Relaxed point defects in Sb8Se3S9 (P-1)

Each is one defect in a periodic cell, named by the atoms that it adds and removes. Nearby atoms may have rearranged, and its site needn't be the most stable one. Unless it was free, the lattice is the bulk crystal's, which may come from another functional.

One interstitial Cu atom (CuS36Sb32Se12, charge +3), relaxed in HSE06:
81
Lattice="3.897 -0.0726 11.6005 7.7452 11.2952 0.0063 -7.7472 11.2939 0.0051" pbc="T T T"
Sb -0.902 18.529 0.192
Sb -4.69 7.468 0.319
Sb 3.023 7.608 0.346
Sb -0.892 7.597 0.38
S -4.679 12.865 0.489
S 3.049 12.593 0.651
Se -0.861 12.74 0.695
Se 6.978 12.762 0.784
S 1.069 6.377 1.374
S 1.077 17.537 1.361
S -2.804 6.291 1.508
S -2.825 17.597 1.492
Sb 4.845 10.901 1.749
Sb -2.742 11.028 1.661
Sb 1.046 21.484 1.68
Sb 1.141 10.84 1.782
Cu 1.215 1.317 2.198
S -4.773 8.948 2.391
S 3.007 9.099 2.372
Se 6.808 8.898 2.499
Se -0.939 9.138 2.508
Se 0.857 3.433 3.335
S -3.006 14.808 3.344
Se 0.955 14.693 3.37
S 4.701 14.82 3.541
S -5.464 11.789 4.014
Sb -1.072 16.464 4.05
Sb 2.764 16.534 4.147
Sb -1.257 5.292 4.153
Sb 2.851 5.391 4.195
S 2.885 11.917 4.403
S -0.969 11.988 4.478
S 6.549 11.969 4.487
S 4.774 6.931 5.241
S 0.908 6.986 5.245
S -2.953 6.972 5.291
S 0.763 18.173 5.257
Sb 0.783 1.818 5.436
Sb -2.781 13.505 5.389
Sb 0.97 13.118 5.503
Sb 4.709 13.259 5.525
Sb 2.833 9.369 6.145
Sb -1.058 9.248 6.199
Sb 6.677 9.323 6.224
S -1.178 15.272 6.223
Sb 2.787 20.59 6.181
S 2.853 4.282 6.351
S 6.673 15.529 6.35
S 2.822 15.606 6.406
S -3.045 10.493 7.211
S 0.899 10.567 7.223
S 8.646 10.592 7.226
S 4.747 10.561 7.276
Sb 0.818 6.028 7.486
Sb 4.634 5.959 7.483
Sb 4.746 17.105 7.457
Sb 0.801 17.367 7.542
S -1.025 7.704 8.139
S 6.678 7.755 8.147
Se 2.824 7.785 8.262
Se 2.768 19.009 8.259
Se -2.775 13.498 9.118
Se 5.023 13.409 9.194
S 1.139 13.437 9.275
S 8.924 13.354 9.418
Sb 3.141 0.418 9.923
Sb -0.686 11.715 9.895
Sb 3.1 11.654 9.898
Sb 7.109 11.529 10.016
S 2.956 4.963 10.199
S -0.849 16.239 10.203
S 6.954 16.181 10.196
S 3.065 16.202 10.273
Se -2.719 9.618 10.827
Se 4.961 9.762 11.006
S 1.044 9.924 11.08
S 8.885 9.883 11.111
Sb 4.941 3.788 11.233
Sb 0.961 14.854 11.315
Sb 5.019 14.972 11.291
Sb 8.858 14.988 11.334

One interstitial Cu atom (CuS36Sb32Se12, charge +2, atomic moments summing to 0.8 μB), relaxed in HSE06:
81
Lattice="3.897 -0.0726 11.6005 7.7452 11.2952 0.0063 -7.7472 11.2939 0.0051" pbc="T T T"
Sb -4.709 7.476 0.349
Sb 3.002 7.599 0.341
Sb -0.931 18.613 0.251
Sb -0.911 7.556 0.362
S -4.684 12.873 0.501
S 3.024 12.573 0.63
Se -0.889 12.707 0.696
Se 6.955 12.786 0.774
S 1.043 17.511 1.341
S 1.056 6.357 1.372
S -2.803 6.256 1.481
S -2.867 17.573 1.466
Sb 4.863 10.939 1.723
Sb -2.735 10.984 1.681
Sb 1.147 10.811 1.773
Sb 1.074 21.524 1.751
Cu 1.42 1.37 2.311
S -4.78 8.868 2.431
S 3.005 9.098 2.358
Se 6.788 8.882 2.496
Se -0.936 9.102 2.498
Se 0.882 3.469 3.4
Se 0.938 14.697 3.355
S -3.007 14.812 3.368
S 4.723 14.816 3.513
Sb -1.264 5.323 4.149
Sb -1.088 16.491 4.067
Sb 2.756 16.528 4.134
Sb 2.829 5.367 4.155
S -5.165 11.976 4.241
S 2.891 11.927 4.395
S -1.001 11.998 4.454
S 6.654 11.978 4.464
S 0.909 6.984 5.24
S 0.809 18.193 5.247
S -2.969 6.973 5.28
S 4.793 6.96 5.255
Sb -2.847 13.479 5.406
Sb 0.836 1.869 5.516
Sb 0.952 13.136 5.48
Sb 4.759 13.259 5.484
Sb 2.838 9.353 6.14
Sb -1.056 9.267 6.192
Sb 6.696 9.298 6.212
S -1.158 15.324 6.229
Sb 2.801 20.645 6.155
S 2.869 4.288 6.336
S 6.663 15.549 6.338
S 2.836 15.579 6.383
S -3.02 10.514 7.22
S 0.893 10.565 7.214
S 8.653 10.589 7.236
S 4.765 10.543 7.252
Sb 4.67 5.937 7.464
Sb 0.812 6.037 7.485
Sb 4.735 17.128 7.459
Sb 0.83 17.364 7.528
S -1.03 7.707 8.129
S 6.708 7.742 8.144
Se 2.786 19.034 8.235
Se 2.826 7.774 8.254
Se -2.793 13.471 9.123
Se 4.984 13.381 9.188
S 1.111 13.402 9.272
S 8.863 13.349 9.364
Sb 3.054 11.645 9.892
Sb -0.742 11.674 9.933
Sb 3.083 0.415 9.958
Sb 7.053 11.522 9.987
S 2.941 4.925 10.199
S -0.852 16.225 10.181
S 3.036 16.204 10.225
S 6.906 16.174 10.166
Se -2.751 9.63 10.88
Se 4.941 9.746 10.994
S 1.012 9.884 11.099
S 8.865 9.876 11.105
Sb 4.94 3.747 11.222
Sb 0.981 14.872 11.282
Sb 8.824 14.938 11.302
Sb 4.974 15.005 11.266

One interstitial Cu atom (CuS36Sb32Se12, charge +1), loosely relaxed in HSE06:
81
Lattice="3.897 -0.0726 11.6005 7.7452 11.2952 0.0063 -7.7472 11.2939 0.0051" pbc="T T T"
Sb -0.983 7.519 0.36
Sb 2.928 7.538 0.357
Sb -4.812 7.584 0.361
Sb -0.987 18.821 0.361
S -4.846 12.625 0.571
S 2.911 12.677 0.576
Se -0.951 12.722 0.701
Se 6.773 12.715 0.674
S 0.974 6.273 1.363
S -2.908 17.551 1.43
S 0.985 17.614 1.391
S -2.912 6.291 1.452
Sb -6.733 10.818 1.74
Sb -2.999 10.906 1.706
Sb 4.841 10.938 1.698
Sb 0.932 10.839 1.773
S 2.897 9.026 2.37
S -4.844 9.092 2.352
Se -1.002 9.068 2.491
Se 6.763 9.073 2.484
Se 0.966 3.317 3.319
S -2.874 14.663 3.424
Se 1.019 14.733 3.357
S 4.85 14.798 3.474
Sb 2.969 4.925 3.947
Sb -0.999 5.254 4.083
Sb -0.902 16.562 4.091
Sb 2.959 16.555 4.108
Cu 2.907 7.777 4.284
S -4.822 11.912 4.423
S -0.937 11.987 4.424
S 6.769 11.986 4.422
S 2.927 11.996 4.527
S -2.851 6.982 5.237
S 0.906 7.056 5.187
S 4.923 7.101 5.202
S 0.946 18.226 5.205
Sb 0.981 1.811 5.509
Sb -2.885 13.201 5.465
Sb 0.956 13.244 5.522
Sb 4.89 13.329 5.485
Sb 2.913 20.657 6.121
Sb -0.967 9.26 6.157
Sb 6.774 9.265 6.159
Sb 2.913 9.585 6.243
S 2.928 4.276 6.281
S -1.013 15.548 6.288
S 2.932 15.58 6.339
S 6.812 15.556 6.302
S -2.913 10.542 7.2
S 8.735 10.581 7.19
S 0.912 10.637 7.27
S 4.916 10.604 7.282
Sb 4.81 6.033 7.393
Sb 0.981 6.065 7.419
Sb 4.875 17.246 7.453
Sb 0.925 17.274 7.459
S -0.952 7.726 8.11
S 6.792 7.719 8.101
Se 2.897 7.843 8.236
Se 2.886 19.049 8.207
Se -2.876 13.382 9.145
Se 4.878 13.412 9.159
S 1.005 13.37 9.298
S 8.743 13.379 9.271
Sb 2.899 11.665 9.922
Sb 10.632 11.652 9.889
Sb -0.881 11.571 9.951
Sb 6.858 11.606 9.971
S -0.936 16.198 10.131
S 6.812 16.206 10.142
S 2.91 4.896 10.177
S 2.906 16.185 10.203
Se -2.888 9.747 10.971
Se 4.873 9.755 11.016
S 0.992 9.848 11.088
S 8.721 9.836 11.108
Sb 4.867 3.705 11.213
Sb 0.967 14.938 11.244
Sb 8.706 14.92 11.232
Sb 4.888 14.992 11.248

One interstitial Cu atom (CuS36Sb32Se12, atomic moments summing to 0.6 μB), relaxed in HSE06:
81
Lattice="3.897 -0.0726 11.6005 7.7452 11.2952 0.0063 -7.7472 11.2939 0.0051" pbc="T T T"
Sb -0.991 7.447 0.436
Sb -4.807 7.589 0.37
Sb -0.937 18.857 0.418
S -4.828 12.628 0.56
S 2.916 12.662 0.591
Se -0.982 12.801 0.608
Se 6.809 12.845 0.652
S -2.938 17.579 1.353
S 1.032 17.636 1.443
S 0.723 6.059 1.485
S -2.971 6.313 1.501
Cu 2.563 7.266 1.697
Sb -6.747 10.854 1.742
Sb -2.982 10.925 1.688
Sb 4.709 10.945 1.762
Sb 1.008 10.775 1.857
S -4.84 9.15 2.344
Se -0.972 9.062 2.524
Se 6.74 9.099 2.516
S 2.891 9.286 2.57
Se 0.957 3.401 3.402
Se 0.943 14.732 3.382
S 4.906 14.747 3.458
S -2.914 14.818 3.492
Sb -0.947 5.157 4.1
Sb -0.986 16.517 4.099
Sb 2.974 5.337 4.198
Sb 2.888 16.588 4.154
S -4.793 11.966 4.401
S -1.005 11.959 4.404
S 6.914 11.892 4.497
S 2.855 12.056 4.544
S 1.046 18.153 5.226
S -2.966 7.021 5.314
S 0.999 6.977 5.276
S 4.793 6.969 5.251
Sb -2.9 13.249 5.435
Sb 1.042 1.874 5.523
Sb 0.877 13.201 5.526
Sb 4.67 13.521 5.557
Sb 6.815 9.745 5.924
Sb -0.98 9.25 6.169
Sb 2.918 9.335 6.172
Sb 2.924 20.572 6.196
S 2.986 15.402 6.302
S -1.005 15.567 6.336
S 2.88 4.261 6.373
S 6.765 15.552 6.392
S -2.899 10.519 7.216
S 0.928 10.539 7.223
S 4.878 10.559 7.249
S 8.713 10.586 7.279
Sb 0.998 5.963 7.485
Sb 4.887 5.977 7.485
Sb 0.862 17.324 7.528
Sb 4.928 17.303 7.516
S 6.782 7.674 7.992
S -0.969 7.709 8.137
Se 2.918 7.801 8.293
Se 2.843 19.087 8.322
Se -2.842 13.43 9.139
S 1.001 13.333 9.24
Se 4.915 13.384 9.163
S 8.728 13.399 9.289
Sb 3.014 11.525 9.93
Sb -0.849 11.605 9.913
Sb 10.655 11.696 9.914
Sb 6.885 11.575 9.982
S -0.942 16.119 10.058
S 6.802 16.246 10.145
S 2.862 4.866 10.232
S 2.944 16.138 10.253
Sb 7.468 7.066 10.858
Se -2.914 9.773 10.986
Se 4.895 9.775 11.047
S 1.019 9.873 11.07
S 8.782 9.929 11.135
Sb 4.92 14.974 11.242
Sb 4.766 3.64 11.309
Sb 1.109 14.712 11.263
Sb 8.665 14.906 11.257

One interstitial Cu atom (CuS36Sb32Se12, charge -1), relaxed in HSE06:
81
Lattice="3.897 -0.0726 11.6005 7.7452 11.2952 0.0063 -7.7472 11.2939 0.0051" pbc="T T T"
Sb -0.978 7.431 0.426
Sb -4.876 7.455 0.412
S 2.885 12.936 0.496
S -4.835 12.631 0.55
Se -1.007 12.826 0.647
Se 6.791 12.858 0.653
S 0.703 6.039 1.507
S 4.713 6.14 1.491
S -2.921 6.342 1.528
Cu 2.592 7.247 1.544
S 1.117 17.506 1.508
Sb -3.068 10.945 1.656
Sb 4.763 10.797 1.81
Sb 0.862 21.999 1.776
Sb 1.022 10.758 1.863
Se 6.63 9.037 2.428
S -4.906 9.124 2.35
Se -0.929 9.087 2.509
S 2.883 9.216 2.564
Se 0.944 14.723 3.413
Se 1.009 3.419 3.45
S -2.9 14.808 3.545
S 4.943 14.751 3.456
Sb -0.942 5.175 4.114
Sb -1.016 16.559 4.11
Sb 2.825 16.582 4.08
Sb 2.985 5.327 4.226
S -4.75 11.98 4.44
S -0.968 11.97 4.427
S 6.998 11.932 4.487
S 2.88 12.064 4.58
S 1.057 18.156 5.224
S -2.913 7.032 5.307
S 1.032 6.987 5.304
S 4.864 6.966 5.304
Sb -2.85 13.243 5.491
Sb 1.104 1.89 5.578
Sb 0.908 13.194 5.568
Sb 4.671 13.571 5.577
Sb 6.85 9.826 5.857
Sb -0.95 9.228 6.161
Sb 2.964 9.362 6.181
Sb 2.952 20.605 6.161
S 3.011 15.418 6.285
S 2.934 4.28 6.429
S -0.983 15.578 6.355
S 6.798 15.561 6.41
S -2.868 10.513 7.212
S 0.967 10.537 7.226
S 4.928 10.579 7.246
S 8.757 10.611 7.26
Sb 4.906 5.916 7.52
Sb 1.04 6.003 7.525
Sb 0.938 17.305 7.531
Sb 4.982 17.296 7.496
S 6.883 7.642 8.095
S -0.933 7.721 8.154
Se 2.962 7.815 8.3
Se 2.894 19.091 8.278
Se 4.797 13.52 9.145
Se -2.824 13.432 9.165
S 8.771 13.478 9.244
S 0.978 13.345 9.263
Sb -0.928 11.514 9.941
Sb 2.956 11.646 9.92
Sb 10.658 11.729 9.915
Sb 6.847 11.703 9.967
S -0.923 16.11 10.018
S 2.919 4.918 10.211
S 6.811 16.226 10.196
S 2.831 16.129 10.277
Sb 7.411 7.131 10.698
Se -2.955 9.784 10.944
Se 4.921 9.889 11.019
S 1.004 9.879 11.065
S 8.667 10.03 11.073
Sb 4.773 3.724 11.318
Sb 0.968 14.641 11.332
Sb 8.697 14.852 11.277
Sb 4.982 14.959 11.359
Sb 2.478 18.302 11.542
